Relaxed structures from a DFT study of one Ca atom on free-standing pristine monolayer h-BN

They can include metastable forms and reference structures, such as a clean host or a free molecule. Learned potentials proposed many of the starting structures, and made any amorphous part.

A slab (B36CaN36), relaxed in r2SCAN+rVV10:
73
Lattice="14.9964 0 0 -7.4982 12.9873 0 0 0 14" pbc="T T F"
N 1.265 0.712 5.241
N 11.263 0.712 5.242
N 13.762 0.712 5.248
B 0.019 1.436 5.237
B 12.509 1.436 5.238
N 0.016 2.877 5.242
N 12.512 2.877 5.243
B -1.234 3.6 5.249
N 5.014 11.535 5.241
N 7.514 11.535 5.241
B -6.232 12.256 5.247
B 3.763 12.256 5.248
B 6.264 12.252 5.237
N 3.765 0.712 5.262
N 6.264 0.712 5.269
N 8.763 0.712 5.263
B 2.517 1.435 5.255
B 5.015 1.434 5.267
B 7.513 1.434 5.268
B 10.011 1.435 5.256
N 2.515 2.877 5.257
N 5.014 2.877 5.268
N 7.514 2.877 5.269
N 10.013 2.877 5.259
B 1.267 3.599 5.255
B 3.765 3.599 5.266
B 6.264 3.598 5.27
B 8.763 3.599 5.267
B 11.261 3.599 5.256
N -1.234 5.041 5.259
N 1.266 5.041 5.262
N 3.765 5.041 5.267
N 6.264 5.041 5.27
N 8.763 5.041 5.269
N 11.263 5.041 5.263
B -2.484 5.763 5.265
B 0.016 5.763 5.264
B 2.515 5.763 5.267
B 5.015 5.763 5.27
B 7.514 5.763 5.27
B 10.013 5.763 5.269
N -2.484 7.206 5.269
N 0.016 7.206 5.269
N 2.515 7.206 5.268
N 5.014 7.206 5.267
N 7.514 7.206 5.268
N 10.013 7.206 5.27
B -3.734 7.927 5.27
B -1.234 7.927 5.27
B 1.265 7.927 5.269
B 3.765 7.927 5.267
B 6.264 7.926 5.265
B 8.763 7.927 5.267
N -3.734 9.37 5.269
N -1.234 9.37 5.271
N 1.265 9.37 5.268
N 3.765 9.37 5.261
N 6.264 9.37 5.257
N 8.763 9.37 5.261
B -4.983 10.091 5.263
B -2.484 10.092 5.27
B 0.015 10.092 5.27
B 2.515 10.092 5.263
B 5.014 10.09 5.254
B 7.514 10.09 5.254
N -4.984 11.535 5.257
N -2.484 11.535 5.269
N 0.016 11.535 5.269
N 2.515 11.535 5.258
B -3.733 12.257 5.263
B -1.234 12.257 5.27
B 1.265 12.257 5.264
Ca 13.78 0.688 8.763

A slab (B36CaN36), relaxed in r2SCAN+rVV10:
73
Lattice="14.9964 0 0 -7.4982 12.9873 0 0 0 14" pbc="T T F"
N 1.248 0.722 5.242
N 3.748 0.722 5.237
N 13.745 0.722 5.236
B -0.005 1.445 5.232
B 2.502 1.445 5.232
B 12.494 1.444 5.249
N -0.001 2.886 5.236
N 2.498 2.886 5.237
B -1.253 3.609 5.249
B 1.248 3.609 5.243
B 3.749 3.609 5.25
N -5 11.544 5.237
N 7.497 11.544 5.237
B -6.25 12.261 5.232
B -3.749 12.265 5.243
B 6.246 12.265 5.243
N 6.247 0.722 5.257
N 8.747 0.722 5.263
N 11.246 0.722 5.256
B 4.999 1.444 5.25
B 7.497 1.443 5.262
B 9.996 1.443 5.262
N 4.998 2.886 5.253
N 7.497 2.886 5.263
N 9.996 2.886 5.262
N 12.496 2.886 5.252
B 6.248 3.608 5.261
B 8.747 3.608 5.264
B 11.245 3.608 5.26
N -1.251 5.051 5.257
N 1.248 5.051 5.253
N 3.748 5.051 5.257
N 6.247 5.051 5.263
N 8.747 5.051 5.264
N 11.246 5.051 5.262
B -2.501 5.772 5.262
B -0.001 5.772 5.259
B 2.498 5.772 5.259
B 4.998 5.772 5.262
B 7.497 5.772 5.264
B 9.996 5.772 5.264
N -2.501 7.215 5.264
N -0.001 7.215 5.264
N 2.498 7.215 5.264
N 4.998 7.215 5.264
N 7.497 7.215 5.263
N 9.996 7.215 5.263
B -3.75 7.936 5.262
B -1.251 7.937 5.265
B 1.248 7.937 5.266
B 3.748 7.937 5.265
B 6.247 7.936 5.263
B 8.747 7.936 5.261
N -3.751 9.38 5.257
N -1.251 9.38 5.264
N 1.248 9.38 5.267
N 3.748 9.38 5.264
N 6.247 9.38 5.257
N 8.747 9.38 5.253
B -5 10.099 5.25
B -2.501 10.101 5.26
B -0.001 10.101 5.266
B 2.498 10.101 5.266
B 4.997 10.101 5.259
B 7.497 10.099 5.25
N -2.501 11.544 5.254
N -0.001 11.544 5.264
N 2.498 11.544 5.264
N 4.998 11.544 5.253
B -1.251 12.266 5.259
B 1.248 12.266 5.265
B 3.748 12.266 5.259
Ca 1.246 0.722 8.768

A slab (B36CaN36), relaxed in r2SCAN+rVV10:
73
Lattice="14.9964 0 0 -7.4982 12.9873 0 0 0 14" pbc="T T F"
N 1.239 0.727 5.233
N 3.739 0.727 5.224
N 6.238 0.727 5.247
N 13.736 0.727 5.237
B 4.99 1.45 5.239
B -0.014 1.451 5.23
B 2.493 1.451 5.223
N -0.011 2.892 5.238
N 2.489 2.892 5.231
N 4.989 2.892 5.245
B 1.239 3.615 5.242
B 3.74 3.614 5.244
N -3.76 9.385 5.246
N 8.737 9.385 5.243
B -5.009 10.105 5.238
B -2.51 10.106 5.248
B 7.488 10.105 5.242
N -5.009 11.55 5.223
N -2.51 11.55 5.24
N 7.488 11.55 5.229
B -6.259 12.267 5.222
B -3.758 12.271 5.229
B -1.26 12.271 5.249
B 6.237 12.271 5.24
N 8.737 0.727 5.262
N 11.237 0.727 5.26
B 7.488 1.449 5.257
B 9.987 1.449 5.264
B 12.485 1.449 5.253
N 7.488 2.892 5.258
N 9.987 2.892 5.265
N 12.486 2.892 5.258
B -1.262 3.614 5.254
B 6.239 3.613 5.255
B 8.737 3.613 5.263
B 11.236 3.613 5.264
N -1.26 5.056 5.261
N 1.239 5.056 5.254
N 3.739 5.056 5.254
N 6.238 5.056 5.258
N 8.737 5.056 5.263
N 11.237 5.056 5.264
B -2.51 5.778 5.264
B -0.011 5.778 5.261
B 2.489 5.778 5.259
B 4.989 5.778 5.259
B 7.488 5.778 5.261
B 9.987 5.778 5.263
N -2.51 7.221 5.261
N -0.011 7.221 5.264
N 2.489 7.221 5.264
N 4.988 7.221 5.261
N 7.488 7.221 5.257
N 9.987 7.221 5.257
B -3.76 7.942 5.256
B -1.26 7.942 5.262
B 1.239 7.942 5.266
B 3.739 7.942 5.264
B 6.238 7.942 5.258
B 8.737 7.941 5.254
N -1.26 9.385 5.257
N 1.239 9.385 5.265
N 3.739 9.385 5.264
N 6.238 9.385 5.253
B -0.011 10.107 5.261
B 2.489 10.107 5.265
B 4.988 10.106 5.257
N -0.011 11.55 5.258
N 2.489 11.55 5.264
N 4.988 11.55 5.253
B 1.239 12.271 5.262
B 3.738 12.271 5.26
Ca 1.289 0.689 8.779

A slab (B36CaN36), relaxed in r2SCAN+rVV10:
73
Lattice="14.9964 0 0 -7.4982 12.9873 0 0 0 14" pbc="T T F"
B -1.251 3.563 5.245
N -1.251 5.011 5.246
N 1.249 5.011 5.243
N 11.246 5.011 5.237
B -2.504 5.734 5.232
B 0.003 5.734 5.235
B 9.995 5.733 5.25
N -2.501 7.175 5.234
N -0.001 7.175 5.236
B -1.251 7.898 5.241
N 1.249 0.681 5.282
N 3.748 0.682 5.279
N 6.247 0.682 5.274
N 8.747 0.682 5.274
N 11.246 0.681 5.278
N 13.746 0.681 5.28
B -0.001 1.401 5.274
B 2.498 1.403 5.277
B 4.998 1.403 5.275
B 7.497 1.403 5.273
B 9.997 1.403 5.272
B 12.496 1.401 5.271
N -0.001 2.846 5.254
N 2.498 2.846 5.267
N 4.998 2.846 5.271
N 7.497 2.846 5.268
N 9.997 2.846 5.261
N 12.496 2.846 5.251
B 1.25 3.567 5.256
B 3.748 3.568 5.267
B 6.248 3.568 5.268
B 8.747 3.568 5.262
B 11.245 3.567 5.25
N 3.748 5.011 5.262
N 6.248 5.011 5.266
N 8.747 5.011 5.258
B 2.5 5.733 5.255
B 4.998 5.732 5.267
B 7.497 5.732 5.265
N 2.499 7.175 5.257
N 4.998 7.175 5.271
N 7.497 7.175 5.269
N 9.996 7.175 5.254
B -3.752 7.898 5.25
B 1.25 7.898 5.252
B 3.749 7.897 5.27
B 6.248 7.897 5.276
B 8.746 7.897 5.268
N -3.75 9.34 5.262
N -1.251 9.34 5.253
N 1.249 9.34 5.262
N 3.748 9.34 5.277
N 6.248 9.34 5.284
N 8.747 9.34 5.277
B -5 10.061 5.275
B -2.501 10.062 5.263
B -0.001 10.062 5.263
B 2.499 10.061 5.274
B 4.998 10.061 5.285
B 7.497 10.061 5.286
N -5 11.504 5.283
N -2.501 11.504 5.272
N -0.001 11.504 5.271
N 2.498 11.504 5.28
N 4.998 11.504 5.289
N 7.497 11.504 5.291
B -6.25 12.225 5.287
B -3.75 12.226 5.279
B -1.251 12.226 5.273
B 1.249 12.226 5.276
B 3.748 12.225 5.284
B 6.248 12.225 5.289
Ca -1.284 5.059 8.768
